Relaxed structures from a DFT study of Ru(CO)2 adsorbed on Ru(0001) precovered with 9.8 O per nm²

They can include metastable forms and reference structures, such as a clean host or a free molecule. Learned potentials proposed many of the starting structures, and made any amorphous part.

A slab (C2O12Ru65), relaxed in rev-vdW-DF2 with the first 32 atoms held:
79
Lattice="10.8425 0 0 -5.4212 9.3898 0 0 0 22.5" pbc="T T F"
Ru 0 1.565 6
Ru 2.711 1.565 6
Ru 5.421 1.565 6
Ru 8.132 1.565 6
Ru -1.355 3.912 6
Ru 1.355 3.912 6
Ru 4.066 3.912 6
Ru 6.777 3.912 6
Ru -2.711 6.26 6
Ru 0 6.26 6
Ru 2.711 6.26 6
Ru 5.421 6.26 6
Ru -4.066 8.607 6
Ru -1.355 8.607 6
Ru 1.355 8.607 6
Ru 4.066 8.607 6
Ru 1.355 0.783 8.138
Ru 4.066 0.783 8.138
Ru 6.777 0.783 8.138
Ru 9.487 0.783 8.138
Ru 0 3.13 8.138
Ru 2.711 3.13 8.138
Ru 5.421 3.13 8.138
Ru 8.132 3.13 8.138
Ru -1.355 5.477 8.138
Ru 1.355 5.477 8.138
Ru 4.066 5.477 8.138
Ru 6.777 5.477 8.138
Ru -2.711 7.825 8.138
Ru 0 7.825 8.138
Ru 2.711 7.825 8.138
Ru 5.421 7.825 8.138
Ru 2.736 1.578 10.249
Ru -4.063 8.59 10.25
Ru -0.02 1.565 10.259
Ru 5.421 1.552 10.256
Ru 8.127 1.566 10.273
Ru -1.378 3.918 10.296
Ru 1.367 3.926 10.258
Ru 4.046 3.923 10.344
Ru 6.776 3.913 10.267
Ru -2.727 6.249 10.254
Ru 2.704 6.245 10.262
Ru 5.428 6.238 10.262
Ru 0.012 6.254 10.255
Ru -1.373 8.61 10.307
Ru 1.348 8.634 10.277
Ru 4.068 8.615 10.277
Ru 1.276 0.739 12.312
Ru -0.022 3.163 12.346
Ru 2.685 7.836 12.345
Ru 4.1 0.743 12.397
Ru 6.767 0.715 12.44
Ru 9.579 0.753 12.416
Ru 8.18 3.138 12.439
Ru 2.696 3.155 12.442
Ru -1.362 5.481 12.391
Ru 4.06 5.49 12.432
Ru 0.002 7.878 12.358
Ru 5.419 7.932 12.412
Ru 5.401 3.14 12.456
Ru 1.369 5.471 12.48
Ru 6.775 5.453 12.458
Ru -2.701 7.899 12.48
O 2.65 1.474 13.649
O 8.209 1.494 13.615
O -2.672 6.276 13.621
O 5.398 6.329 13.614
O -0.021 6.362 13.614
O 5.403 1.521 13.676
O 1.268 3.841 13.679
O 6.795 3.879 13.685
O 2.733 6.367 13.664
O 0.139 0.01 13.877
Ru -3.289 9.122 14.817
C -1.613 8.867 15.543
C -3.826 7.623 15.766
O -0.569 8.681 16.003
O 6.696 6.71 16.393

A slab (C2O12Ru65), relaxed in rev-vdW-DF2 with the first 32 atoms held:
79
Lattice="10.8425 0 0 -5.4212 9.3898 0 0 0 22.5" pbc="T T F"
Ru 0 1.565 6
Ru 2.711 1.565 6
Ru 5.421 1.565 6
Ru 8.132 1.565 6
Ru -1.355 3.912 6
Ru 1.355 3.912 6
Ru 4.066 3.912 6
Ru 6.777 3.912 6
Ru -2.711 6.26 6
Ru 0 6.26 6
Ru 2.711 6.26 6
Ru 5.421 6.26 6
Ru -4.066 8.607 6
Ru -1.355 8.607 6
Ru 1.355 8.607 6
Ru 4.066 8.607 6
Ru 1.355 0.783 8.138
Ru 4.066 0.783 8.138
Ru 6.777 0.783 8.138
Ru 9.487 0.783 8.138
Ru 0 3.13 8.138
Ru 2.711 3.13 8.138
Ru 5.421 3.13 8.138
Ru 8.132 3.13 8.138
Ru -1.355 5.477 8.138
Ru 1.355 5.477 8.138
Ru 4.066 5.477 8.138
Ru 6.777 5.477 8.138
Ru -2.711 7.825 8.138
Ru 0 7.825 8.138
Ru 2.711 7.825 8.138
Ru 5.421 7.825 8.138
Ru 0 1.56 10.249
Ru 8.131 1.551 10.247
Ru 4.069 3.925 10.227
Ru 2.716 6.248 10.246
Ru 2.709 1.56 10.261
Ru 5.417 1.56 10.268
Ru -1.358 3.918 10.266
Ru 1.352 3.922 10.336
Ru 6.765 3.918 10.308
Ru 5.413 6.246 10.274
Ru -2.709 6.256 10.264
Ru -0.007 6.253 10.267
Ru -4.051 8.626 10.273
Ru -1.365 8.612 10.252
Ru 1.341 8.621 10.3
Ru 4.057 8.619 10.258
Ru 5.402 7.846 12.319
Ru 9.472 0.723 12.414
Ru 1.342 0.759 12.403
Ru 6.802 0.75 12.412
Ru 0.013 3.137 12.443
Ru 8.111 3.136 12.437
Ru 2.692 3.154 12.432
Ru 5.432 3.181 12.43
Ru 1.362 5.476 12.419
Ru 4.108 5.463 12.429
Ru 6.72 5.469 12.386
Ru -2.758 7.848 12.425
Ru 0.003 7.85 12.432
Ru 2.725 7.867 12.352
Ru 4.053 0.75 12.472
Ru -1.356 5.442 12.474
O -0.003 1.501 13.64
O 5.478 1.574 13.632
O -2.839 6.236 13.623
O 8.126 1.514 13.658
O 2.652 1.567 13.658
O -1.364 3.879 13.692
O 4.066 3.938 13.696
O 0.061 6.267 13.652
O 2.806 6.369 13.722
O -1.377 8.568 13.691
Ru 4.508 7.154 14.638
C 6.155 7.504 15.449
C 3.896 8.616 15.593
O -3.709 7.749 16.007
O 8.944 0.147 16.178

A slab (C2O12Ru65), relaxed in rev-vdW-DF2 with the first 32 atoms held:
79
Lattice="10.8425 0 0 -5.4212 9.3898 0 0 0 22.5" pbc="T T F"
Ru 0 1.565 6
Ru 2.711 1.565 6
Ru 5.421 1.565 6
Ru 8.132 1.565 6
Ru -1.355 3.912 6
Ru 1.355 3.912 6
Ru 4.066 3.912 6
Ru 6.777 3.912 6
Ru -2.711 6.26 6
Ru 0 6.26 6
Ru 2.711 6.26 6
Ru 5.421 6.26 6
Ru -4.066 8.607 6
Ru -1.355 8.607 6
Ru 1.355 8.607 6
Ru 4.066 8.607 6
Ru 1.355 0.783 8.138
Ru 4.066 0.783 8.138
Ru 6.777 0.783 8.138
Ru 9.487 0.783 8.138
Ru 0 3.13 8.138
Ru 2.711 3.13 8.138
Ru 5.421 3.13 8.138
Ru 8.132 3.13 8.138
Ru -1.355 5.477 8.138
Ru 1.355 5.477 8.138
Ru 4.066 5.477 8.138
Ru 6.777 5.477 8.138
Ru -2.711 7.825 8.138
Ru 0 7.825 8.138
Ru 2.711 7.825 8.138
Ru 5.421 7.825 8.138
Ru 0.002 1.589 10.267
Ru 2.717 1.573 10.258
Ru 5.42 1.578 10.26
Ru 8.114 1.583 10.299
Ru -1.347 3.906 10.255
Ru 1.332 3.902 10.277
Ru 4.078 3.914 10.261
Ru 6.767 3.91 10.268
Ru -2.712 6.279 10.263
Ru -0.022 6.27 10.303
Ru 2.715 6.276 10.26
Ru 5.409 6.257 10.314
Ru -4.049 8.59 10.263
Ru -1.373 8.606 10.253
Ru 1.373 8.601 10.258
Ru 4.047 8.591 10.262
Ru 4.041 0.787 12.412
Ru 6.8 0.793 12.421
Ru 9.477 0.82 12.354
Ru 1.363 0.875 12.351
Ru 0.089 3.072 12.412
Ru 2.641 3.086 12.366
Ru 8.137 3.097 12.422
Ru -1.317 5.499 12.43
Ru 1.321 5.474 12.354
Ru 4.058 5.479 12.43
Ru 6.755 5.494 12.45
Ru -0.005 7.81 12.426
Ru 5.42 7.81 12.387
Ru 5.429 3.134 12.463
Ru -2.707 7.812 12.473
Ru 2.716 7.812 12.467
O 5.415 1.551 13.645
O -1.24 3.876 13.601
O 3.952 3.874 13.617
O 1.359 8.602 13.646
O 6.799 3.924 13.674
O -2.704 6.239 13.685
O 2.63 6.18 13.653
O -1.356 8.611 13.659
O -4.146 8.742 13.701
O 4.159 8.708 13.721
Ru -0.008 0.708 14.753
C 1.221 1.89 15.504
C 9.505 1.717 15.587
O 1.972 2.626 15.98
O 8.679 2.334 16.101

A slab (C2O12Ru65), relaxed in rev-vdW-DF2 with the first 32 atoms held:
79
Lattice="10.8425 0 0 -5.4212 9.3898 0 0 0 22.5" pbc="T T F"
Ru 0 1.565 6
Ru 2.711 1.565 6
Ru 5.421 1.565 6
Ru 8.132 1.565 6
Ru -1.355 3.912 6
Ru 1.355 3.912 6
Ru 4.066 3.912 6
Ru 6.777 3.912 6
Ru -2.711 6.26 6
Ru 0 6.26 6
Ru 2.711 6.26 6
Ru 5.421 6.26 6
Ru -4.066 8.607 6
Ru -1.355 8.607 6
Ru 1.355 8.607 6
Ru 4.066 8.607 6
Ru 1.355 0.783 8.138
Ru 4.066 0.783 8.138
Ru 6.777 0.783 8.138
Ru 9.487 0.783 8.138
Ru 0 3.13 8.138
Ru 2.711 3.13 8.138
Ru 5.421 3.13 8.138
Ru 8.132 3.13 8.138
Ru -1.355 5.477 8.138
Ru 1.355 5.477 8.138
Ru 4.066 5.477 8.138
Ru 6.777 5.477 8.138
Ru -2.711 7.825 8.138
Ru 0 7.825 8.138
Ru 2.711 7.825 8.138
Ru 5.421 7.825 8.138
Ru 2.721 1.576 10.232
Ru 0.01 6.241 10.245
Ru 5.424 6.234 10.25
Ru -0.005 1.55 10.276
Ru 5.423 1.559 10.254
Ru 8.125 1.574 10.257
Ru -1.39 3.915 10.296
Ru 1.375 3.919 10.259
Ru 4.047 3.924 10.338
Ru 6.785 3.923 10.268
Ru 2.708 6.244 10.261
Ru -2.727 6.256 10.264
Ru -4.068 8.613 10.264
Ru -1.351 8.619 10.304
Ru 1.34 8.626 10.296
Ru 4.063 8.622 10.272
Ru -0.022 3.158 12.347
Ru 2.686 7.82 12.344
Ru 1.284 0.71 12.424
Ru 6.8 0.723 12.432
Ru 9.575 0.738 12.424
Ru 4.037 0.758 12.394
Ru 2.698 3.134 12.434
Ru 8.191 3.132 12.442
Ru 5.41 3.159 12.435
Ru -1.375 5.472 12.391
Ru 4.055 5.491 12.436
Ru -2.696 7.856 12.381
Ru -0.001 7.914 12.446
Ru 5.417 7.929 12.419
Ru 1.386 5.456 12.455
Ru 6.777 5.478 12.465
O 2.676 1.524 13.632
O 8.213 1.508 13.636
O -2.691 6.349 13.63
O -0.015 6.274 13.582
O 5.399 6.33 13.63
O 5.388 1.521 13.718
O 1.264 3.834 13.669
O 6.79 3.889 13.666
O 2.73 6.356 13.667
O 0.006 0.003 13.822
Ru -0.325 9.149 14.759
C 1.234 8.739 15.65
C -1.092 7.73 15.691
O 2.234 8.454 16.154
O -1.562 6.888 16.324

A slab (C2O12Ru65), relaxed in rev-vdW-DF2 with the first 32 atoms held:
79
Lattice="10.8425 0 0 -5.4212 9.3898 0 0 0 22.5" pbc="T T F"
Ru 0 1.565 6
Ru 2.711 1.565 6
Ru 5.421 1.565 6
Ru 8.132 1.565 6
Ru -1.355 3.912 6
Ru 1.355 3.912 6
Ru 4.066 3.912 6
Ru 6.777 3.912 6
Ru -2.711 6.26 6
Ru 0 6.26 6
Ru 2.711 6.26 6
Ru 5.421 6.26 6
Ru -4.066 8.607 6
Ru -1.355 8.607 6
Ru 1.355 8.607 6
Ru 4.066 8.607 6
Ru 1.355 0.783 8.138
Ru 4.066 0.783 8.138
Ru 6.777 0.783 8.138
Ru 9.487 0.783 8.138
Ru 0 3.13 8.138
Ru 2.711 3.13 8.138
Ru 5.421 3.13 8.138
Ru 8.132 3.13 8.138
Ru -1.355 5.477 8.138
Ru 1.355 5.477 8.138
Ru 4.066 5.477 8.138
Ru 6.777 5.477 8.138
Ru -2.711 7.825 8.138
Ru 0 7.825 8.138
Ru 2.711 7.825 8.138
Ru 5.421 7.825 8.138
Ru -0.005 1.574 10.247
Ru 5.438 1.584 10.228
Ru -0.005 6.269 10.247
Ru 5.426 6.262 10.238
Ru 4.072 8.607 10.248
Ru 2.691 1.569 10.289
Ru 8.123 1.562 10.336
Ru -1.346 3.906 10.263
Ru 1.339 3.903 10.265
Ru 4.085 3.904 10.256
Ru 6.763 3.906 10.268
Ru -2.712 6.236 10.278
Ru 2.706 6.269 10.336
Ru -4.084 8.616 10.275
Ru -1.344 8.597 10.271
Ru 1.341 8.604 10.256
Ru -2.735 7.837 12.324
Ru 1.467 0.719 12.446
Ru 4.019 0.778 12.357
Ru 6.769 0.779 12.438
Ru 9.498 0.78 12.413
Ru 2.717 3.146 12.396
Ru 8.133 3.115 12.421
Ru -1.373 5.499 12.423
Ru 1.374 5.497 12.43
Ru 4.058 5.494 12.432
Ru 6.802 5.512 12.43
Ru 2.699 7.819 12.405
Ru 5.45 7.791 12.399
Ru 0.007 3.099 12.47
Ru 5.418 3.091 12.485
Ru -0.036 7.81 12.464
O 0.087 1.469 13.639
O 4.079 8.592 13.626
O 5.341 1.468 13.686
O -1.393 3.906 13.659
O 1.398 3.909 13.656
O 4.03 3.916 13.665
O 6.825 3.917 13.661
O -0.012 6.256 13.686
O 5.458 6.288 13.688
O 1.362 8.601 13.671
Ru -2.16 8.878 14.532
C -3.715 9.136 15.509
C -1.889 7.342 15.573
O -4.69 9.248 16.116
O -1.783 6.367 16.178
